Relaxed structures from a DFT study of an O vacancy near the interface of amorphous SiO2 on amorphous InGaZnO4

They can include metastable forms and reference structures, such as a clean host or a free molecule. Learned potentials proposed many of the starting structures, and made any amorphous part.

A reaction's end (Ga20HIn20O149Si35Zn20, charge +1), relaxed in r2SCAN:
245
Lattice="11 0 0 0 11 0 0 0 26.3236" pbc="T T T"
Si 9.313 10.104 0.118
O 4.736 10.308 0.084
O 7.621 9.99 0.193
O 6.717 1.913 0.41
O 9.764 0.573 0.465
O 1.548 7.493 0.516
Zn 8.833 2.171 0.597
O 4.638 3.769 0.57
Zn 0.449 5.803 0.569
Ga 6.273 0.177 0.728
O 2.151 2.528 0.723
O 2.079 10.442 0.81
In 5.405 5.818 0.915
O 9.545 6.038 0.996
O 6.648 7.487 1.152
O 10.001 9.058 1.184
In 8.636 7.589 1.906
Ga 0.913 8.751 1.887
Zn 3.006 3.898 1.959
In 1.88 1.028 2.187
O 9.051 3.244 2.187
O 1.065 4.756 2.19
O 6.053 10.816 2.497
O 4.308 5.431 2.674
Zn 4.607 9.408 2.667
O 2.704 8.482 2.826
Ga 10.693 3.637 2.858
O 10.961 7.506 3.093
O 0.724 10.274 3.145
O 6.013 2.87 3.178
O 3.499 10.959 3.315
O 0.47 2.055 3.358
O 3.153 2.571 3.44
Zn 7.865 2.492 3.468
Zn 3.667 7.018 3.725
O 8.167 8.566 3.69
Ga 5.554 4.539 3.782
O 7.017 5.656 3.919
Zn 0.814 5.934 3.874
Zn 7.396 10.306 3.862
In 5.026 1.232 3.994
Ga 2.245 9.862 4.142
O 8.557 0.84 4.246
O 5.131 8.255 4.233
O 10.364 4.558 4.499
In 10.643 0.624 4.658
In 9.972 8.2 4.801
O 2.419 6.168 4.935
Zn 6.828 7.432 4.855
Ga 2.544 2.24 5.155
O 6.155 10.921 5.28
O 1.754 0.587 5.4
In 8.405 4.962 5.367
O 4.769 4.61 5.452
O 7.294 3.174 5.602
O 2.648 9.039 5.705
O 10.588 9.86 5.794
O 4.25 1.924 5.916
O 8.605 6.977 5.875
Zn 5.017 9.345 5.938
O 0.207 7.021 6.125
O 10.121 1.87 6.322
O 1.862 3.582 6.286
Zn 10.861 3.665 6.294
Ga 3.154 4.996 6.271
In 7.917 1.242 6.356
Ga 1.92 7.539 6.492
Ga 5.632 3.508 6.716
O 6.191 7.944 6.898
In 1.961 10.509 7.244
O 9.45 4.78 7.294
O 3.074 6.419 7.432
Ga 9.998 6.639 7.5
O 8.14 10.496 7.477
Ga 4.489 0.981 7.637
O 6.12 1.836 7.619
O 4.238 10.159 7.56
O 6.562 4.91 7.683
Zn 10.011 9.85 7.655
O 3.999 3.917 7.912
Ga 7.503 8.804 7.854
O 2.735 1.27 8.223
O 1.595 8.63 8.186
Zn 5.558 6.601 8.252
O 9.204 8.126 8.302
Zn 10.365 1.681 8.353
O 8.482 2.212 8.433
Ga 2.398 3.049 8.453
O 0.302 10.998 8.501
Ga 7.966 4.017 8.566
O 0.572 3.255 8.802
O 0.362 6.175 8.804
Ga 6.815 1.459 9.395
In 2.295 6.967 9.383
O 4.364 7.629 9.492
O 6.811 9.041 9.568
O 5.021 0.715 9.695
Ga 10.78 4.692 9.661
In 4.747 9.621 9.689
Zn 4.876 4.115 9.803
O 6.651 3.282 9.949
O 8.949 4.849 9.925
Zn 0.937 9.58 9.956
O 3.134 3.042 10.265
O 6.252 6.029 10.438
O 3.472 5.573 10.559
O 7.657 0.659 10.825
In 8.325 9.609 10.838
O 2.837 10.102 10.752
In 3.136 1.116 10.941
O 10.32 10.177 10.878
Ga 7.922 5.842 11.137
O 1.404 7.952 11.113
O 9.79 2.338 11.311
Ga 4.779 6.732 11.294
O 0.49 4.939 11.398
Zn 2.427 4.306 11.539
O 8.993 7.267 11.602
Ga 10.588 0.735 11.809
In 7.798 2.63 11.789
O 1.232 1.615 12.032
O 4.787 8.454 12.079
O 5.79 2.518 12.403
Zn 10.92 3.426 12.416
In 0.126 6.86 12.366
O 7.73 4.662 12.591
In 2.722 8.887 12.723
O 7.566 9.458 12.787
O 3.633 1.093 13.012
O 4.561 5.694 13.06
H 8.926 5.183 13.296
O 2.147 6.808 13.412
O 9.947 10.992 13.432
Si 5.13 1.506 13.541
O 2.468 4.132 13.463
Zn 8.543 7.908 13.463
Ga 5.815 9.141 13.557
O 5.964 0.115 13.667
Zn 7.933 0.192 13.744
O 10.416 8.32 13.734
O 9.732 5.64 13.784
O 1.386 10.094 13.768
In 5.933 4.186 13.874
Si 3.122 5.595 13.906
O 8.303 2.101 13.959
In 1.98 2.001 14.052
O 10.915 2.813 14.19
Si 10.856 9.826 14.178
O 6.917 7.713 14.514
O 4.152 9.149 14.522
O 5.031 2.509 14.78
Si 9.507 2.567 14.979
O 6.364 5.251 15.496
Si 9.375 5.527 15.45
O 3.46 5.63 15.479
O 9.013 3.96 15.653
Si 7.193 6.586 15.709
O 10.371 9.963 15.73
O 2.084 1.923 16.018
Si 4.122 9.643 16.092
O 9.811 1.507 16.155
O 10.794 5.828 16.166
O 5.407 10.602 16.259
O 7.912 10.806 16.436
O 2.787 10.432 16.52
Si 9.524 10.997 16.647
Si 3.552 5.115 17.021
O 4.299 3.704 17.091
O 6.755 7.236 17.127
O 4.355 8.408 17.081
Si 6.527 0.197 17.239
Si 2.489 0.908 17.178
O 6.303 1.794 17.394
O 2.002 5.022 17.522
Si 0.49 5.592 17.615
Si 5.335 7.422 17.902
O 3.806 1.356 18.026
Si 4.94 2.51 17.951
O 4.441 6.078 17.985
O 9.907 10.766 18.187
O 1.295 0.817 18.258
O 0.525 7.064 18.286
O 10.548 4.599 18.486
O 6.497 10.507 18.703
Si 10.914 0.701 19.06
O 10.11 2.096 19.224
O 5.782 8.046 19.338
O 5.346 3.093 19.413
O 2.59 8.131 19.586
Si 10.335 3.599 19.744
Si 1.141 7.418 19.724
Si 5.892 9.587 19.887
O 4.361 9.957 20.284
O 3.117 4.037 20.402
O 0.211 0.063 20.504
O 0.164 8.428 20.52
O 1.334 6.051 20.55
O 0.65 3.542 20.667
Si 4.696 3.864 20.661
O 9.099 4.104 20.685
Si 3.333 8.848 20.844
O 5.266 5.372 20.862
Si 1.774 4.599 21.076
O 6.733 9.775 21.246
Si 0.607 9.755 21.353
O 4.042 7.676 21.731
O 2.192 9.633 21.683
O 4.94 3.022 22.02
Si 5.013 6.424 22.066
Si 8.812 3.975 22.273
O 6.476 6.983 22.422
O 7.521 3.054 22.534
O 1.931 4.731 22.673
O 6.072 0.841 22.849
O 10.852 9.819 22.759
Si 6.76 10.377 22.77
O 8.902 8.055 22.856
Si 6.091 2.439 22.988
O 10.148 3.429 23
O 8.539 5.424 23.012
O 8.342 10.622 23.087
Si 7.852 6.896 23.221
O 4.376 5.582 23.328
Si 9.438 9.491 23.422
O 6.095 9.39 23.844
Si 2.925 5.07 23.886
O 5.756 2.883 24.516
Si 10.562 3.444 24.571
O 2.361 6.351 24.723
O 0.733 2.359 24.817
O 2.966 3.706 24.78
O 7.573 6.932 24.832
O 9.683 9.444 25.01
O 2.986 0.932 25.135
O 2.828 9.095 25.076
O 10.898 4.937 25.166
O 9.128 3.178 25.326
Si 2.242 2.382 25.425
In 8.702 5.279 25.629
In 6.192 8.468 25.637
Si 2.749 7.583 25.705
Si 3.14 10.483 25.9
Si 5.938 3.224 26.085
O 4.305 7.296 26.188
O 6.871 4.562 26.306

A reaction's end (Ga20HIn20O149Si35Zn20, charge +1), relaxed in HSE06:
245
Lattice="11 0 0 0 11 0 0 0 26.3236" pbc="T T T"
O 4.758 10.321 0.008
Si 9.315 10.088 0.096
O 7.625 9.977 0.181
O 9.764 0.557 0.414
O 6.713 1.905 0.41
O 1.555 7.499 0.518
Zn 8.842 2.155 0.559
O 4.644 3.77 0.56
Zn 0.439 5.812 0.573
Ga 6.268 0.164 0.708
O 2.158 2.506 0.711
O 2.135 10.453 0.807
In 5.393 5.809 0.916
O 9.536 6.051 0.997
O 6.656 7.458 1.109
O 9.997 9.053 1.17
In 8.622 7.606 1.87
Ga 0.917 8.731 1.904
Zn 2.995 3.878 1.956
In 1.889 1.013 2.181
O 9.056 3.224 2.155
O 1.047 4.74 2.182
O 6.024 10.792 2.47
O 4.306 5.42 2.671
Zn 4.583 9.4 2.708
Ga 10.684 3.616 2.849
O 2.698 8.474 2.842
O 10.964 7.497 3.093
O 0.728 10.269 3.111
O 5.985 2.847 3.195
O 0.448 2.025 3.325
O 3.486 10.946 3.349
O 3.12 2.542 3.422
Zn 7.846 2.492 3.418
O 8.154 8.56 3.647
Zn 3.646 7.001 3.745
Ga 5.53 4.516 3.793
Zn 7.391 10.308 3.832
O 6.994 5.618 3.915
Zn 0.8 5.912 3.87
In 5.012 1.212 3.998
O 8.535 0.852 4.218
Ga 2.213 9.859 4.154
O 5.12 8.231 4.254
O 10.341 4.536 4.484
In 10.614 0.622 4.63
Zn 6.822 7.408 4.825
In 9.938 8.166 4.775
O 2.396 6.152 4.944
Ga 2.515 2.209 5.139
O 6.157 10.912 5.26
O 1.706 0.564 5.389
In 8.398 4.957 5.353
O 4.734 4.587 5.457
O 7.277 3.19 5.608
O 2.591 9.022 5.712
O 10.527 9.849 5.713
O 8.568 6.966 5.825
O 4.21 1.884 5.879
Zn 5.042 9.331 5.949
O 0.166 7.029 6.127
O 1.836 3.559 6.248
In 7.895 1.256 6.326
O 10.081 1.865 6.293
Zn 10.841 3.658 6.294
Ga 3.119 4.973 6.283
Ga 1.879 7.523 6.507
Ga 5.633 3.541 6.728
O 6.198 7.957 6.944
In 1.946 10.491 7.237
O 9.425 4.797 7.282
O 2.97 6.373 7.453
Ga 9.993 6.633 7.517
O 4.223 10.164 7.536
O 8.145 10.527 7.45
Ga 4.453 0.99 7.593
O 6.083 1.847 7.581
Zn 10.007 9.836 7.579
O 6.554 4.921 7.69
O 3.957 3.881 7.898
Ga 7.503 8.851 7.853
O 2.705 1.252 8.172
O 1.584 8.63 8.202
Zn 10.328 1.662 8.313
O 9.189 8.135 8.262
O 8.446 2.231 8.423
Zn 5.682 6.633 8.367
Ga 2.358 3.01 8.452
O 0.272 10.979 8.46
Ga 7.956 4.034 8.56
O 0.535 3.249 8.759
O 0.335 6.171 8.82
Ga 6.751 1.508 9.356
In 2.28 6.965 9.395
O 4.343 7.638 9.504
O 6.806 9.129 9.559
In 4.711 9.634 9.634
O 4.987 0.724 9.666
Ga 10.774 4.673 9.671
Zn 4.788 4.076 9.793
O 6.588 3.315 9.918
O 8.94 4.821 9.934
Zn 0.902 9.625 9.972
O 3.079 3.01 10.26
O 6.315 6.159 10.426
O 3.489 5.556 10.582
O 7.627 0.748 10.779
In 8.309 9.768 10.789
O 2.851 10.107 10.751
O 10.292 10.311 10.892
In 3.157 1.108 11.001
O 1.391 7.976 11.111
Ga 7.941 5.807 11.186
Ga 4.791 6.74 11.284
O 0.501 4.943 11.371
O 9.772 2.442 11.484
Zn 2.358 4.282 11.534
O 9.045 7.201 11.623
In 7.741 2.649 11.752
Ga 10.605 0.843 11.896
O 1.295 1.537 12.045
O 4.756 8.457 12.088
O 5.744 2.473 12.355
In 0.143 6.879 12.358
Zn 10.52 3.811 12.631
O 7.617 4.605 12.551
In 2.708 8.883 12.706
O 7.539 9.501 12.722
O 3.636 1.102 13.076
O 4.602 5.714 13.087
Zn 8.528 7.957 13.341
O 2.198 6.83 13.407
O 2.495 4.161 13.471
Ga 5.776 9.221 13.491
O 9.951 10.986 13.475
Si 5.138 1.526 13.552
O 5.97 0.134 13.698
O 10.129 5.515 13.707
Zn 7.943 0.198 13.756
In 5.961 4.196 13.822
O 10.372 8.309 13.764
O 1.377 10.019 13.79
Si 3.154 5.612 13.906
In 1.947 2.068 14.011
O 8.268 2.09 14.031
O 10.889 2.736 14.192
Si 10.848 9.801 14.202
O 6.899 7.76 14.44
O 4.179 9.168 14.54
O 5.124 2.552 14.771
Si 9.502 2.502 15.008
Si 9.81 5.349 15.253
O 6.528 5.242 15.455
O 3.493 5.639 15.491
O 9.121 3.969 15.646
H 8.703 6.474 15.639
Si 6.988 6.704 15.643
O 10.384 9.945 15.762
O 2.131 1.978 15.978
Si 4.129 9.68 16.094
O 9.797 1.485 16.216
O 0.026 5.748 16.184
O 5.436 10.597 16.301
O 2.807 10.492 16.499
O 7.936 10.763 16.508
Si 9.544 10.963 16.692
Si 3.621 5.114 17.024
Si 2.51 0.969 17.143
O 4.42 3.738 17.077
O 6.704 7.336 17.069
O 4.305 8.446 17.108
Si 6.552 0.194 17.278
O 6.344 1.791 17.419
O 2.113 4.979 17.612
Si 0.605 5.54 17.683
Si 5.301 7.485 17.919
O 3.82 1.407 18.006
Si 4.986 2.523 17.956
O 4.496 6.1 17.975
O 1.313 0.869 18.219
O 9.963 10.735 18.221
O 0.581 7.028 18.309
O 10.621 4.556 18.501
O 6.498 10.536 18.75
Si 10.969 0.693 19.063
O 10.14 2.067 19.254
O 5.806 8.075 19.337
O 5.362 3.093 19.427
O 2.62 8.116 19.622
Si 10.368 3.569 19.763
Si 1.173 7.402 19.753
Si 5.904 9.606 19.921
O 4.373 9.947 20.329
O 3.133 4.013 20.441
O 0.315 0.049 20.491
O 0.193 8.416 20.531
O 1.357 6.029 20.564
O 0.671 3.524 20.698
Si 4.712 3.845 20.682
O 9.118 4.082 20.669
O 5.274 5.354 20.88
Si 3.355 8.83 20.884
Si 1.791 4.581 21.105
O 6.757 9.781 21.264
Si 0.641 9.742 21.363
O 2.214 9.596 21.729
O 4.067 7.656 21.752
O 4.966 2.996 22.028
Si 5.029 6.402 22.086
Si 8.825 3.969 22.258
O 6.488 6.967 22.427
O 7.54 3.045 22.524
O 1.936 4.738 22.694
O 10.856 9.825 22.747
O 8.913 8.052 22.833
Si 6.784 10.374 22.789
O 6.098 0.833 22.879
Si 6.119 2.431 22.999
O 10.157 3.431 22.991
O 8.556 5.425 22.959
O 8.363 10.619 23.095
Si 7.876 6.885 23.204
O 4.383 5.568 23.342
Si 9.451 9.479 23.413
O 6.126 9.37 23.842
Si 2.933 5.067 23.904
O 5.787 2.89 24.518
Si 10.561 3.463 24.562
O 2.374 6.348 24.738
O 0.727 2.379 24.816
O 2.969 3.699 24.783
O 7.604 6.912 24.811
O 9.689 9.412 24.998
O 2.97 0.929 25.098
O 2.828 9.092 25.069
O 10.882 4.952 25.161
O 9.126 3.196 25.308
Si 2.237 2.374 25.416
In 8.698 5.276 25.65
In 6.202 8.449 25.623
Si 2.755 7.588 25.71
Si 3.155 10.489 25.874
Si 5.947 3.223 26.09
O 4.308 7.298 26.191
O 6.872 4.561 26.319

A reaction's end (Ga20HIn20O149Si35Zn20, charge +1), relaxed in HSE06:
245
Lattice="11 0 0 0 11 0 0 0 26.3236" pbc="T T T"
O 4.769 10.336 0.003
Si 9.325 10.102 0.087
O 7.635 9.991 0.171
O 9.771 0.57 0.412
O 6.725 1.922 0.408
O 1.566 7.512 0.515
Zn 8.85 2.169 0.574
O 4.654 3.784 0.563
Zn 0.45 5.824 0.576
Ga 6.282 0.181 0.7
O 2.17 2.522 0.712
O 2.146 10.47 0.805
In 5.402 5.827 0.908
O 9.545 6.061 1
O 6.671 7.473 1.103
O 10.009 9.063 1.158
In 8.637 7.621 1.873
Ga 0.929 8.743 1.903
Zn 3.009 3.892 1.959
In 1.903 1.029 2.18
O 9.066 3.229 2.172
O 1.062 4.754 2.187
O 6.045 10.812 2.462
O 4.32 5.439 2.667
Zn 4.604 9.42 2.689
O 2.709 8.489 2.834
Ga 10.699 3.627 2.851
O 10.979 7.511 3.094
O 0.743 10.282 3.115
O 6.006 2.868 3.189
O 0.468 2.038 3.328
O 3.505 10.964 3.335
O 3.145 2.557 3.43
Zn 7.865 2.504 3.454
Zn 3.664 7.021 3.736
O 8.179 8.574 3.654
Ga 5.546 4.535 3.785
Zn 7.409 10.324 3.822
O 7.008 5.639 3.922
Zn 0.814 5.925 3.882
In 5.024 1.239 3.991
Ga 2.239 9.875 4.145
O 8.563 0.852 4.232
O 5.138 8.254 4.226
O 10.351 4.552 4.479
In 10.643 0.626 4.635
Zn 6.844 7.435 4.816
In 9.969 8.181 4.786
O 2.419 6.174 4.953
Ga 2.539 2.228 5.151
O 6.165 10.937 5.24
O 1.742 0.578 5.395
In 8.406 4.965 5.353
O 4.755 4.596 5.452
O 7.305 3.179 5.598
O 2.633 9.045 5.701
O 10.551 9.86 5.734
O 8.606 6.972 5.83
O 4.242 1.919 5.903
Zn 5.057 9.38 5.918
O 0.219 7.032 6.13
O 1.84 3.592 6.216
In 7.927 1.241 6.34
O 10.121 1.863 6.298
Zn 10.854 3.665 6.278
Ga 3.136 4.968 6.275
Ga 1.941 7.537 6.494
Ga 5.637 3.505 6.707
O 6.195 7.974 6.88
In 1.973 10.502 7.242
O 9.435 4.789 7.271
O 3.171 6.437 7.414
Ga 10.017 6.624 7.5
O 4.238 10.17 7.539
O 8.119 10.487 7.456
Ga 4.479 0.993 7.632
O 6.117 1.831 7.586
Zn 9.994 9.841 7.597
O 6.509 4.905 7.689
O 3.956 3.917 7.916
Ga 7.501 8.789 7.884
Zn 5.308 6.613 8.018
O 2.729 1.273 8.203
O 1.62 8.614 8.175
Zn 10.382 1.674 8.316
O 9.21 8.115 8.264
O 8.489 2.218 8.405
Ga 2.412 3.031 8.542
O 0.298 10.966 8.459
Ga 7.946 4.027 8.557
O 0.58 3.247 8.816
O 0.386 6.129 8.778
Ga 6.824 1.452 9.349
In 2.257 6.994 9.401
O 4.359 7.636 9.485
O 6.828 9.064 9.595
In 4.749 9.626 9.65
O 5.032 0.707 9.665
Ga 10.77 4.677 9.689
Zn 4.911 4.167 9.818
O 6.665 3.256 9.913
O 8.932 4.879 9.896
Zn 0.916 9.665 9.996
O 3.179 3.046 10.312
O 6.18 5.907 10.543
O 3.373 5.624 10.601
O 7.671 0.667 10.787
O 2.878 10.118 10.754
In 8.339 9.642 10.869
O 10.291 10.324 10.886
In 3.209 1.121 11.017
O 1.359 8.01 11.118
Ga 7.897 5.798 11.172
Ga 4.738 6.757 11.254
O 0.452 4.971 11.403
O 9.785 2.492 11.472
Zn 2.316 4.288 11.537
O 8.942 7.26 11.584
In 7.755 2.576 11.759
Ga 10.597 0.876 11.865
O 1.308 1.528 12
O 4.754 8.457 12.08
O 5.724 2.45 12.299
In 0.135 6.892 12.393
O 7.667 4.569 12.556
Zn 10.39 3.911 12.687
In 2.701 8.905 12.702
O 7.544 9.443 12.823
O 3.632 1.134 13.104
O 4.553 5.734 13.086
O 2.17 6.854 13.423
Zn 8.519 7.847 13.419
O 9.96 0.018 13.451
Si 5.148 1.535 13.549
O 2.468 4.172 13.478
Ga 5.784 9.188 13.502
In 5.907 4.223 13.628
O 5.967 0.137 13.664
O 10.012 5.604 13.738
O 10.363 8.351 13.719
Zn 7.945 0.168 13.794
O 1.384 10.042 13.802
Si 3.113 5.625 13.915
In 1.895 2.071 13.979
O 8.268 2.064 14.008
O 10.869 2.761 14.168
Si 10.844 9.83 14.178
O 6.934 7.573 14.507
O 4.194 9.178 14.53
O 5.201 2.612 14.73
Si 9.488 2.524 14.992
Si 9.539 5.482 15.298
O 6.423 5.169 15.466
O 3.47 5.652 15.494
O 9.051 3.965 15.613
Si 7.359 6.552 15.701
O 10.364 9.961 15.737
O 2.163 1.882 15.93
Si 4.185 9.675 16.089
O 9.803 1.506 16.201
H 6.19 4.585 16.202
O 10.843 5.793 16.198
O 5.413 10.704 16.257
O 7.922 10.807 16.467
O 2.84 10.402 16.581
Si 9.537 10.986 16.668
Si 3.566 5.144 17.03
O 4.545 8.435 17.035
Si 2.506 0.911 17.132
O 4.449 3.788 17.076
O 6.852 7.063 17.145
Si 6.545 0.237 17.252
O 6.327 1.835 17.427
O 2.042 4.988 17.557
Si 0.517 5.556 17.639
Si 5.433 7.412 17.888
O 3.787 1.431 18.002
Si 4.952 2.533 17.969
O 4.463 6.122 17.97
O 1.293 0.842 18.19
O 9.931 10.744 18.202
O 0.549 7.029 18.302
O 10.589 4.558 18.505
O 6.499 10.539 18.705
Si 10.952 0.687 19.046
O 10.138 2.067 19.247
O 5.893 8.05 19.306
O 5.335 3.098 19.434
O 2.606 8.098 19.587
Si 1.155 7.397 19.737
Si 10.36 3.567 19.762
Si 5.927 9.588 19.875
O 4.384 9.911 20.25
O 3.125 4.04 20.444
O 0.303 0.048 20.474
O 0.188 8.421 20.52
O 1.333 6.036 20.569
O 0.665 3.525 20.696
Si 4.699 3.855 20.695
O 9.109 4.071 20.674
Si 3.357 8.819 20.833
O 5.289 5.354 20.877
Si 1.774 4.592 21.107
O 6.753 9.795 21.233
Si 0.649 9.744 21.345
O 4.075 7.658 21.714
O 2.229 9.605 21.681
O 4.953 3 22.035
Si 5.035 6.411 22.074
Si 8.823 3.973 22.264
O 6.492 6.975 22.426
O 7.53 3.06 22.535
O 1.926 4.744 22.697
O 10.878 9.825 22.738
O 8.922 8.06 22.824
Si 6.795 10.38 22.761
O 6.104 0.839 22.862
Si 6.113 2.434 23.001
O 10.154 3.435 22.999
O 8.562 5.435 22.957
O 8.377 10.626 23.055
Si 7.884 6.896 23.198
O 4.378 5.581 23.326
Si 9.464 9.49 23.396
O 6.148 9.378 23.824
Si 2.93 5.082 23.899
O 5.777 2.884 24.521
Si 10.566 3.474 24.568
O 2.38 6.367 24.73
O 0.736 2.393 24.82
O 2.974 3.719 24.785
O 7.617 6.928 24.806
O 9.694 9.436 24.983
O 2.98 0.946 25.098
O 2.836 9.109 25.066
O 10.89 4.965 25.161
O 9.136 3.211 25.322
Si 2.246 2.391 25.417
In 8.708 5.293 25.649
In 6.219 8.465 25.613
Si 2.764 7.604 25.705
Si 3.165 10.505 25.871
Si 5.953 3.235 26.087
O 4.319 7.314 26.181
O 6.873 4.578 26.299
